Relaxed structures: Pna21 ZnCl2(010) on Pn-3m SiC2N4(110)

3 cells of ZnCl2(010) on 2 of SiC2N4(110), with [100] along [001]; the film is strained by +4.3% and +3.4% in the plane and −2.9% along its normal. The learned potential PET-MAD placed the film on the substrate, for up to three pairs of terminations. DFT then relaxed up to 6 Å on each side of the interface, with the rest of the substrate held and the rest of the film rigid, and the same atoms of each slab alone.

The interface (32 C, 60 Cl, 64 N, 16 Si and 30 Zn atoms), relaxed in r2SCAN+rVV10:
202
Lattice="6.6394 0 0 0 18.7791 0 0 0 50.4" pbc="T T F"
N 1.834 4.974 6.762
N 1.834 14.364 6.762
C 1.459 5.056 7.879
C 1.459 14.445 7.879
N 1.134 5.14 9.104
N 1.134 14.53 9.104
N 4.663 1.501 9.985
N 4.663 10.89 9.985
C 5.068 2.673 10.1
N 5.458 6.465 10.123
C 5.068 12.062 10.1
N 5.458 15.854 10.123
N 5.552 3.739 10.171
Si 6.593 5.148 10.207
N 5.552 13.129 10.171
Si 6.593 14.538 10.207
C 4.733 7.362 10.338
C 4.733 16.752 10.338
N 3.877 8.237 10.582
N 3.877 17.627 10.582
Si 3.689 0.442 10.736
Si 3.689 9.832 10.736
N 2.428 1.003 11.637
N 2.428 10.392 11.637
N 0.524 5.235 11.798
N 0.524 14.624 11.798
C 1.696 0.453 12.461
C 1.457 4.982 12.523
C 1.696 9.843 12.461
C 1.457 14.372 12.523
N 0.966 0 13.269
N 2.354 4.695 13.269
N 0.966 9.389 13.269
N 2.354 14.084 13.269
Si 0 0 14.635
N 5.674 1.366 14.635
C 4.98 2.347 14.635
N 4.286 3.329 14.635
Si 3.32 4.695 14.635
N 4.286 6.061 14.635
C 4.98 7.042 14.635
N 5.674 8.024 14.635
Si 0 9.389 14.635
N 5.674 10.755 14.635
C 4.98 11.737 14.635
N 4.286 12.718 14.635
Si 3.32 14.084 14.635
N 4.286 15.45 14.635
C 4.98 16.432 14.635
N 5.674 17.413 14.635
N 0.966 0 16.001
N 2.354 4.695 16.001
N 0.966 9.389 16.001
N 2.354 14.084 16.001
C 1.66 0 16.982
C 1.66 4.695 16.982
C 1.66 9.389 16.982
C 1.66 14.084 16.982
N 2.354 0 17.964
N 0.966 4.695 17.964
N 2.354 9.389 17.964
N 0.966 14.084 17.964
Si 3.32 0 19.33
N 4.286 1.366 19.33
C 4.98 2.347 19.33
N 5.674 3.329 19.33
Si 0 4.695 19.33
N 5.674 6.061 19.33
C 4.98 7.042 19.33
N 4.286 8.024 19.33
Si 3.32 9.389 19.33
N 4.286 10.755 19.33
C 4.98 11.737 19.33
N 5.674 12.718 19.33
Si 0 14.084 19.33
N 5.674 15.45 19.33
C 4.98 16.432 19.33
N 4.286 17.413 19.33
N 0.96 4.71 20.718
N 2.317 9.348 20.677
N 0.963 14.073 20.715
N 2.352 18.764 20.703
C 1.208 9.204 21.124
C 1.484 0.487 21.372
C 1.667 5.23 21.529
N 0.1 9.053 21.603
C 1.539 14.279 21.746
N 0.61 0.983 22.045
N 2.378 5.769 22.36
N 2.083 14.477 22.812
N 5.246 10.884 23.019
N 3.881 3.581 23.111
Si 6.346 9.608 23.18
C 4.863 12.008 23.174
N 4.485 13.152 23.257
N 4.433 15.867 23.278
C 5.038 16.913 23.311
N 5.658 17.933 23.276
Si 6.494 0.603 23.53
C 4.642 2.705 23.481
Si 3.376 5.113 23.544
Si 3.567 14.493 23.6
N 5.353 1.816 23.84
N 1.107 10.021 23.934
N 4.616 6.118 24.011
C 5.045 7.257 23.953
N 5.514 8.355 23.982
C 1.952 10.413 24.727
N 0.934 0.555 24.797
C 1.888 18.593 25.069
Cl 2.134 4.839 25.242
N 2.847 17.938 25.336
N 2.817 10.834 25.439
Cl 3.118 14.454 25.662
Zn 3.541 16.732 26.569
Cl 5.826 16.8 26.694
Cl 5.524 4.531 26.826
Cl 3.445 7.723 26.846
Zn 3.684 10.121 26.937
Cl 5.894 10.654 26.903
Zn 3.491 5.528 27.15
Cl 0.174 1.472 28.553
Zn 0.097 3.748 28.602
Cl 0.25 7.609 28.638
Cl 0.19 13.819 28.592
Zn 0.283 16.102 28.563
Cl 2.51 16.636 28.589
Cl 2.299 4.456 28.735
Zn 0.403 9.904 28.708
Cl 2.545 10.613 28.86
Cl 5.989 17.051 30.409
Zn 5.922 0.557 30.451
Cl 3.745 1.25 30.49
Cl 5.806 4.52 30.514
Zn 5.887 6.805 30.508
Cl 3.735 7.547 30.509
Cl 5.952 10.717 30.546
Zn 5.902 12.992 30.505
Cl 3.765 13.78 30.517
Zn 2.575 0.504 32.31
Cl 0.432 1.265 32.298
Cl 2.648 4.479 32.298
Zn 2.575 6.763 32.31
Cl 0.432 7.525 32.298
Cl 2.648 10.739 32.298
Zn 2.575 13.023 32.31
Cl 0.432 13.785 32.298
Cl 2.648 16.998 32.298
Zn 3.681 3.635 34.149
Zn 3.681 9.894 34.149
Zn 3.681 16.154 34.149
Cl 3.601 1.351 34.164
Cl 5.83 4.399 34.156
Cl 3.601 7.61 34.164
Cl 5.83 10.658 34.156
Cl 3.601 13.87 34.164
Cl 5.83 16.918 34.156
Cl 0.276 1.352 35.951
Zn 0.362 3.637 35.962
Cl 2.513 4.398 35.958
Cl 0.276 7.612 35.951
Zn 0.362 9.897 35.962
Cl 2.513 10.658 35.958
Cl 0.276 13.871 35.951
Zn 0.362 16.157 35.962
Cl 2.513 16.917 35.958
Zn 5.893 0.508 37.807
Cl 3.75 1.267 37.818
Cl 5.973 4.481 37.815
Zn 5.893 6.768 37.807
Cl 3.75 7.527 37.818
Cl 5.973 10.741 37.815
Zn 5.893 13.027 37.807
Cl 3.75 13.787 37.818
Cl 5.973 17.001 37.815
Zn 2.581 0.484 39.62
Cl 0.433 1.257 39.621
Cl 2.65 4.467 39.584
Zn 2.581 6.744 39.62
Cl 0.433 7.517 39.621
Cl 2.65 10.727 39.584
Zn 2.581 13.004 39.62
Cl 0.433 13.776 39.621
Cl 2.65 16.986 39.584
Cl 3.557 1.334 41.49
Zn 3.639 3.616 41.465
Cl 3.557 7.594 41.49
Zn 3.639 9.875 41.465
Cl 3.557 13.853 41.49
Zn 3.639 16.135 41.465
Cl 5.732 4.447 41.613
Cl 5.732 10.707 41.613
Cl 5.732 16.966 41.613
Zn 0.445 3.132 42.858
Zn 0.445 9.392 42.858
Zn 0.445 15.651 42.858
Cl 2.322 4.325 43.194
Cl 2.322 10.585 43.194
Cl 2.322 16.845 43.194
Cl 6.611 1.225 43.615
Cl 6.611 7.485 43.615
Cl 6.611 13.745 43.615

The slab of Pn-3m SiC2N4(110) alone (32 C, 64 N and 16 Si atoms), relaxed in r2SCAN+rVV10:
112
Lattice="6.6394 0 0 0 18.7791 0 0 0 32" pbc="T T F"
N 1.834 4.974 6.969
N 1.834 14.364 6.969
C 1.459 5.056 8.085
C 1.459 14.445 8.085
N 1.134 5.14 9.31
N 1.134 14.53 9.31
N 4.663 1.501 10.192
N 4.663 10.89 10.192
C 5.068 2.673 10.307
N 5.458 6.465 10.33
C 5.068 12.062 10.307
N 5.458 15.854 10.33
N 5.552 3.739 10.378
Si 6.593 5.148 10.414
N 5.552 13.129 10.378
Si 6.593 14.538 10.414
C 4.733 7.362 10.545
C 4.733 16.752 10.545
N 3.877 8.237 10.789
N 3.877 17.627 10.789
Si 3.689 0.442 10.943
Si 3.689 9.832 10.943
N 2.428 1.003 11.844
N 2.428 10.392 11.844
N 0.524 5.235 12.005
N 0.524 14.624 12.005
C 1.696 0.453 12.668
C 1.457 4.982 12.73
C 1.696 9.843 12.668
C 1.457 14.372 12.73
N 0.966 0 13.476
N 2.354 4.695 13.476
N 0.966 9.389 13.476
N 2.354 14.084 13.476
Si 0 0 14.842
N 5.674 1.366 14.842
C 4.98 2.347 14.842
N 4.286 3.329 14.842
Si 3.32 4.695 14.842
N 4.286 6.061 14.842
C 4.98 7.042 14.842
N 5.674 8.024 14.842
Si 0 9.389 14.842
N 5.674 10.755 14.842
C 4.98 11.737 14.842
N 4.286 12.718 14.842
Si 3.32 14.084 14.842
N 4.286 15.45 14.842
C 4.98 16.432 14.842
N 5.674 17.413 14.842
N 0.966 0 16.208
N 2.354 4.695 16.208
N 0.966 9.389 16.208
N 2.354 14.084 16.208
C 1.66 0 17.189
C 1.66 4.695 17.189
C 1.66 9.389 17.189
C 1.66 14.084 17.189
N 2.354 0 18.171
N 0.966 4.695 18.171
N 2.354 9.389 18.171
N 0.966 14.084 18.171
Si 3.32 0 19.537
N 4.286 1.366 19.537
C 4.98 2.347 19.537
N 5.674 3.329 19.537
Si 0 4.695 19.537
N 5.674 6.061 19.537
C 4.98 7.042 19.537
N 4.286 8.024 19.537
Si 3.32 9.389 19.537
N 4.286 10.755 19.537
C 4.98 11.737 19.537
N 5.674 12.718 19.537
Si 0 14.084 19.537
N 5.674 15.45 19.537
C 4.98 16.432 19.537
N 4.286 17.413 19.537
N 2.315 0.058 20.878
N 1.019 4.731 20.912
N 2.326 9.305 20.895
N 1.017 14.03 20.857
C 1.242 0.003 21.43
C 1.387 9.906 21.386
C 2.033 5.019 21.483
C 1.447 14.711 21.767
N 0.43 10.456 21.856
N 0.159 18.751 21.965
N 3.029 5.32 22.113
N 1.906 15.366 22.661
Si 4.479 5.395 22.878
N 4.769 11.594 22.88
N 5.054 6.836 23.325
Si 6.156 10.775 23.27
C 4.193 12.628 23.273
N 5.186 4.044 23.426
C 5.438 2.839 23.545
C 5.377 8.015 23.5
Si 6.16 0.014 23.557
N 3.613 13.612 23.573
N 5.73 1.708 23.719
N 5.721 9.126 23.727
N 4.757 17.898 23.668
Si 2.472 14.896 24.247
C 4.337 16.86 24.172
N 0.487 11.447 24.466
C 1.008 12.545 24.674
N 3.892 15.859 24.659
N 0.685 18.412 24.706
C 1.067 17.239 24.897
N 1.513 13.593 24.961
N 1.436 16.13 25.123

The strained slab of Pna21 ZnCl2(010) alone (60 Cl and 30 Zn atoms), relaxed in r2SCAN+rVV10:
90
Lattice="6.6394 0 0 0 18.7791 0 0 0 32" pbc="T T F"
Cl 2.19 3.773 6.887
Cl 3.063 7.196 7.958
Cl 3.366 13.603 8.148
Cl 5.635 4.615 8.397
Zn 3.361 4.732 8.389
Cl 5.501 10.217 8.414
Cl 5.637 16.752 8.396
Zn 3.784 15.556 8.804
Zn 3.666 9.034 8.895
Cl 2.417 16.951 9.93
Cl 2.332 10.492 9.958
Cl 0.186 1.419 10.073
Zn 0.224 3.721 10.064
Cl 0.193 7.479 10.202
Zn 0.207 9.744 10.207
Cl 0.266 13.839 10.16
Zn 0.317 16.127 10.155
Cl 2.335 4.484 10.431
Zn 5.91 0.564 11.96
Cl 3.727 1.223 12.012
Cl 5.818 4.387 12.049
Cl 3.763 7.549 12.037
Cl 5.931 10.72 12.039
Zn 5.894 13.008 12.011
Cl 3.74 13.758 12.013
Cl 6.002 17.038 12.004
Zn 5.871 6.623 12.086
Zn 2.56 0.492 13.832
Cl 0.416 1.254 13.82
Cl 2.632 4.468 13.819
Zn 2.56 6.752 13.832
Cl 0.416 7.514 13.82
Cl 2.632 10.727 13.819
Zn 2.56 13.012 13.832
Cl 0.416 13.773 13.82
Cl 2.632 16.987 13.819
Cl 3.585 1.339 15.685
Zn 3.665 3.623 15.67
Cl 5.814 4.387 15.677
Cl 3.585 7.599 15.685
Zn 3.665 9.883 15.67
Cl 5.814 10.647 15.677
Cl 3.585 13.859 15.685
Zn 3.665 16.143 15.67
Cl 5.814 16.907 15.677
Cl 0.26 1.341 17.473
Zn 0.346 3.626 17.483
Cl 2.497 4.387 17.479
Cl 0.26 7.601 17.473
Zn 0.346 9.886 17.483
Cl 2.497 10.646 17.479
Cl 0.26 13.86 17.473
Zn 0.346 16.145 17.483
Cl 2.497 16.906 17.479
Zn 5.877 0.497 19.328
Cl 3.734 1.256 19.339
Cl 5.957 4.47 19.337
Zn 5.877 6.756 19.328
Cl 3.734 7.516 19.339
Cl 5.957 10.73 19.337
Zn 5.877 13.016 19.328
Cl 3.734 13.775 19.339
Cl 5.957 16.989 19.337
Zn 2.565 0.473 21.141
Cl 0.417 1.246 21.143
Cl 2.634 4.456 21.105
Zn 2.565 6.733 21.141
Cl 0.417 7.505 21.143
Cl 2.634 10.715 21.105
Zn 2.565 12.993 21.141
Cl 0.417 13.765 21.143
Cl 2.634 16.975 21.105
Cl 3.541 1.323 23.011
Zn 3.624 3.604 22.986
Cl 3.541 7.582 23.011
Zn 3.624 9.864 22.986
Cl 3.541 13.842 23.011
Zn 3.624 16.124 22.986
Cl 5.717 4.436 23.134
Cl 5.717 10.695 23.134
Cl 5.717 16.955 23.134
Zn 0.429 3.12 24.379
Zn 0.429 9.38 24.379
Zn 0.429 15.64 24.379
Cl 2.306 4.314 24.716
Cl 2.306 10.573 24.716
Cl 2.306 16.833 24.716
Cl 6.595 1.214 25.137
Cl 6.595 7.474 25.137
Cl 6.595 13.733 25.137

The interface (32 C, 60 Cl, 64 N, 16 Si and 30 Zn atoms), relaxed in r2SCAN+rVV10:
202
Lattice="6.6394 0 0 0 18.7791 0 0 0 50.4" pbc="T T F"
N 1.834 4.974 6.913
N 1.834 14.364 6.913
C 1.459 5.056 8.03
C 1.459 14.445 8.03
N 1.134 5.14 9.255
N 1.134 14.53 9.255
N 4.663 1.501 10.136
N 4.663 10.89 10.136
C 5.068 2.673 10.252
N 5.552 3.739 10.323
N 5.458 6.465 10.275
C 5.068 12.062 10.252
N 5.552 13.129 10.323
N 5.458 15.854 10.275
Si 6.593 5.148 10.359
Si 6.593 14.538 10.359
C 4.733 7.362 10.49
C 4.733 16.752 10.49
N 3.877 8.237 10.734
N 3.877 17.627 10.734
Si 3.689 0.442 10.888
Si 3.689 9.832 10.888
N 2.428 1.003 11.789
N 2.428 10.392 11.789
N 0.524 5.235 11.949
N 0.524 14.624 11.949
C 1.696 0.453 12.613
C 1.696 9.843 12.613
C 1.457 4.982 12.675
C 1.457 14.372 12.675
N 0.966 0 13.421
N 2.354 4.695 13.421
N 0.966 9.389 13.421
N 2.354 14.084 13.421
Si 0 0 14.787
N 5.674 1.366 14.787
C 4.98 2.347 14.787
N 4.286 3.329 14.787
Si 3.32 4.695 14.787
N 4.286 6.061 14.787
C 4.98 7.042 14.787
N 5.674 8.024 14.787
Si 0 9.389 14.787
N 5.674 10.755 14.787
C 4.98 11.737 14.787
N 4.286 12.718 14.787
Si 3.32 14.084 14.787
N 4.286 15.45 14.787
C 4.98 16.432 14.787
N 5.674 17.413 14.787
N 0.966 0 16.153
N 2.354 4.695 16.153
N 0.966 9.389 16.153
N 2.354 14.084 16.153
C 1.66 0 17.134
C 1.66 4.695 17.134
C 1.66 9.389 17.134
C 1.66 14.084 17.134
N 2.354 0 18.115
N 0.966 4.695 18.115
N 2.354 9.389 18.115
N 0.966 14.084 18.115
Si 3.32 0 19.482
N 4.286 1.366 19.482
C 4.98 2.347 19.482
N 5.674 3.329 19.482
Si 0 4.695 19.482
N 5.674 6.061 19.482
C 4.98 7.042 19.482
N 4.286 8.024 19.482
Si 3.32 9.389 19.482
N 4.286 10.755 19.482
C 4.98 11.737 19.482
N 5.674 12.718 19.482
Si 0 14.084 19.482
N 5.674 15.45 19.482
C 4.98 16.432 19.482
N 4.286 17.413 19.482
N 2.342 18.774 20.847
N 0.942 4.716 20.863
N 2.347 9.408 20.852
N 0.987 14.072 20.861
C 1.321 9.816 21.333
C 1.272 18.586 21.372
C 1.685 4.499 21.777
N 0.296 10.223 21.839
C 1.612 13.811 21.844
N 0.201 18.394 21.896
N 2.406 4.25 22.711
N 2.278 13.512 22.82
N 4.319 6.227 22.978
N 5.243 8.448 23.041
C 4.805 7.328 23.06
Si 6.258 9.754 23.334
N 5.349 1.248 23.537
Si 6.167 18.546 23.46
C 5.108 2.42 23.595
Si 3.714 4.796 23.623
N 4.979 17.327 23.557
N 4.898 3.614 23.652
N 5.194 11.087 23.719
C 4.268 16.447 23.927
C 4.608 11.962 24.232
Si 2.85 14.051 24.301
N 3.51 15.569 24.3
N 0.729 9.66 24.544
N 0.655 18.341 24.654
N 4.029 12.882 24.874
C 1.738 9.089 24.992
C 1.659 0.09 25.157
N 2.728 8.625 25.45
Cl 2.933 5.145 25.504
N 2.627 0.568 25.649
Cl 1.414 13.966 25.756
Cl 6.025 6.834 25.992
Zn 4.011 7.532 26.258
Zn 4.377 12.729 26.814
Zn 4.034 0.723 26.863
Cl 5.31 2.649 26.875
Cl 5.193 17.456 26.957
Cl 5.209 10.69 27.077
Cl 4.388 14.104 28.479
Cl 3.802 7.623 28.613
Zn 4.086 16.504 28.638
Cl 1.837 16.767 28.572
Cl 2.127 4.234 28.681
Cl 1.917 10.806 28.737
Zn 4.158 3.153 28.792
Zn 3.974 9.81 28.875
Cl 3.58 0.962 29.132
Cl 5.345 4.437 30.224
Zn 0.825 3.625 30.434
Cl 0.728 7.667 30.493
Zn 0.702 9.936 30.494
Cl 0.808 13.886 30.462
Zn 0.74 16.174 30.488
Cl 0.545 1.362 30.605
Cl 5.186 10.676 30.581
Cl 5.191 16.819 30.586
Zn 1.756 0.544 32.358
Cl 3.899 1.304 32.369
Cl 1.675 4.518 32.366
Zn 1.756 6.804 32.358
Cl 3.899 7.563 32.369
Cl 1.675 10.778 32.366
Zn 1.756 13.064 32.358
Cl 3.899 13.823 32.369
Cl 1.675 17.038 32.366
Zn 5.073 0.54 34.175
Cl 0.577 1.302 34.163
Cl 5 4.516 34.162
Zn 5.073 6.8 34.175
Cl 0.577 7.562 34.163
Cl 5 10.775 34.162
Zn 5.073 13.06 34.175
Cl 0.577 13.821 34.163
Cl 5 17.035 34.162
Cl 4.047 1.387 36.028
Zn 3.967 3.671 36.013
Cl 1.818 4.435 36.02
Cl 4.047 7.647 36.028
Zn 3.967 9.931 36.013
Cl 1.818 10.695 36.02
Cl 4.047 13.907 36.028
Zn 3.967 16.191 36.013
Cl 1.818 16.955 36.02
Cl 0.734 1.389 37.816
Zn 0.647 3.674 37.826
Cl 5.136 4.435 37.822
Cl 0.734 7.648 37.816
Zn 0.647 9.934 37.826
Cl 5.136 10.694 37.822
Cl 0.734 13.908 37.816
Zn 0.647 16.193 37.826
Cl 5.136 16.954 37.822
Zn 1.649 0.548 39.725
Cl 1.654 4.526 39.697
Zn 1.649 6.808 39.725
Cl 1.654 10.786 39.697
Zn 1.649 13.067 39.725
Cl 1.654 17.045 39.697
Cl 3.791 1.335 39.769
Cl 3.791 7.594 39.769
Cl 3.791 13.854 39.769
Cl 0.475 1.387 41.473
Cl 0.475 7.647 41.473
Cl 0.475 13.907 41.473
Zn 4.984 0.569 41.564
Cl 5.085 4.56 41.609
Zn 4.984 6.829 41.564
Cl 5.085 10.82 41.609
Zn 4.984 13.089 41.564
Cl 5.085 17.079 41.609
Zn 3.419 3.623 42.815
Zn 3.419 9.883 42.815
Zn 3.419 16.142 42.815
Cl 3.994 1.529 43.385
Cl 3.994 7.789 43.385
Cl 3.994 14.048 43.385
Cl 1.732 4.697 43.467
Cl 1.732 10.957 43.467
Cl 1.732 17.217 43.467

The strained slab of Pna21 ZnCl2(010) alone (60 Cl and 30 Zn atoms), relaxed in r2SCAN+rVV10:
90
Lattice="6.6394 0 0 0 18.7791 0 0 0 30.24" pbc="T T F"
Cl 0.714 1.608 6.774
Cl 5.111 4.704 6.85
Cl 0.714 7.868 6.773
Cl 0.715 14.128 6.775
Cl 5.111 10.964 6.85
Cl 5.112 17.224 6.85
Zn 5.667 0.532 7.431
Zn 5.667 6.791 7.43
Zn 5.667 13.051 7.432
Cl 4.008 1.472 8.628
Cl 4.008 7.732 8.627
Cl 4.008 13.991 8.628
Zn 4.114 3.742 8.659
Cl 1.986 4.556 8.745
Zn 4.115 10.002 8.658
Cl 1.986 10.816 8.745
Zn 4.115 16.261 8.659
Cl 1.986 17.075 8.745
Cl 0.799 1.429 10.522
Zn 0.81 3.708 10.487
Cl 5.305 4.499 10.459
Cl 0.799 7.689 10.522
Zn 0.81 9.968 10.487
Cl 5.305 10.758 10.459
Cl 0.799 13.949 10.522
Zn 0.81 16.228 10.487
Cl 5.305 17.018 10.459
Zn 1.81 0.578 12.388
Cl 3.953 1.337 12.399
Cl 1.729 4.551 12.397
Zn 1.81 6.837 12.388
Cl 3.953 7.597 12.399
Cl 1.729 10.811 12.397
Zn 1.81 13.097 12.388
Cl 3.953 13.856 12.399
Cl 1.729 17.071 12.397
Zn 5.127 0.573 14.206
Cl 0.631 1.335 14.194
Cl 5.054 4.549 14.193
Zn 5.127 6.833 14.206
Cl 0.631 7.595 14.194
Cl 5.054 10.809 14.193
Zn 5.127 13.093 14.206
Cl 0.631 13.854 14.194
Cl 5.054 17.068 14.193
Zn 4.021 3.704 16.044
Zn 4.021 9.964 16.044
Zn 4.021 16.224 16.044
Cl 4.101 1.42 16.059
Cl 1.872 4.468 16.051
Cl 4.101 7.68 16.059
Cl 1.872 10.728 16.051
Cl 4.101 13.94 16.059
Cl 1.872 16.988 16.051
Cl 0.787 1.422 17.846
Cl 0.787 7.681 17.846
Cl 0.787 13.941 17.846
Zn 0.701 3.707 17.857
Cl 5.19 4.468 17.853
Zn 0.701 9.967 17.857
Cl 5.19 10.727 17.853
Zn 0.701 16.227 17.857
Cl 5.19 16.987 17.853
Cl 1.708 4.559 19.728
Cl 1.708 10.819 19.728
Cl 1.708 17.078 19.728
Zn 1.703 0.581 19.756
Cl 3.844 1.368 19.799
Zn 1.703 6.841 19.756
Cl 3.844 7.627 19.799
Zn 1.703 13.1 19.756
Cl 3.844 13.887 19.799
Cl 0.528 1.421 21.504
Cl 0.528 7.68 21.504
Cl 0.528 13.94 21.504
Zn 5.038 0.603 21.595
Cl 5.138 4.593 21.64
Zn 5.038 6.862 21.595
Cl 5.138 10.853 21.64
Zn 5.038 13.122 21.595
Cl 5.138 17.112 21.64
Zn 3.473 3.656 22.845
Zn 3.473 9.916 22.845
Zn 3.473 16.175 22.845
Cl 4.048 1.562 23.416
Cl 4.048 7.822 23.416
Cl 4.048 14.081 23.416
Cl 1.786 4.73 23.497
Cl 1.786 10.99 23.497
Cl 1.786 17.25 23.497
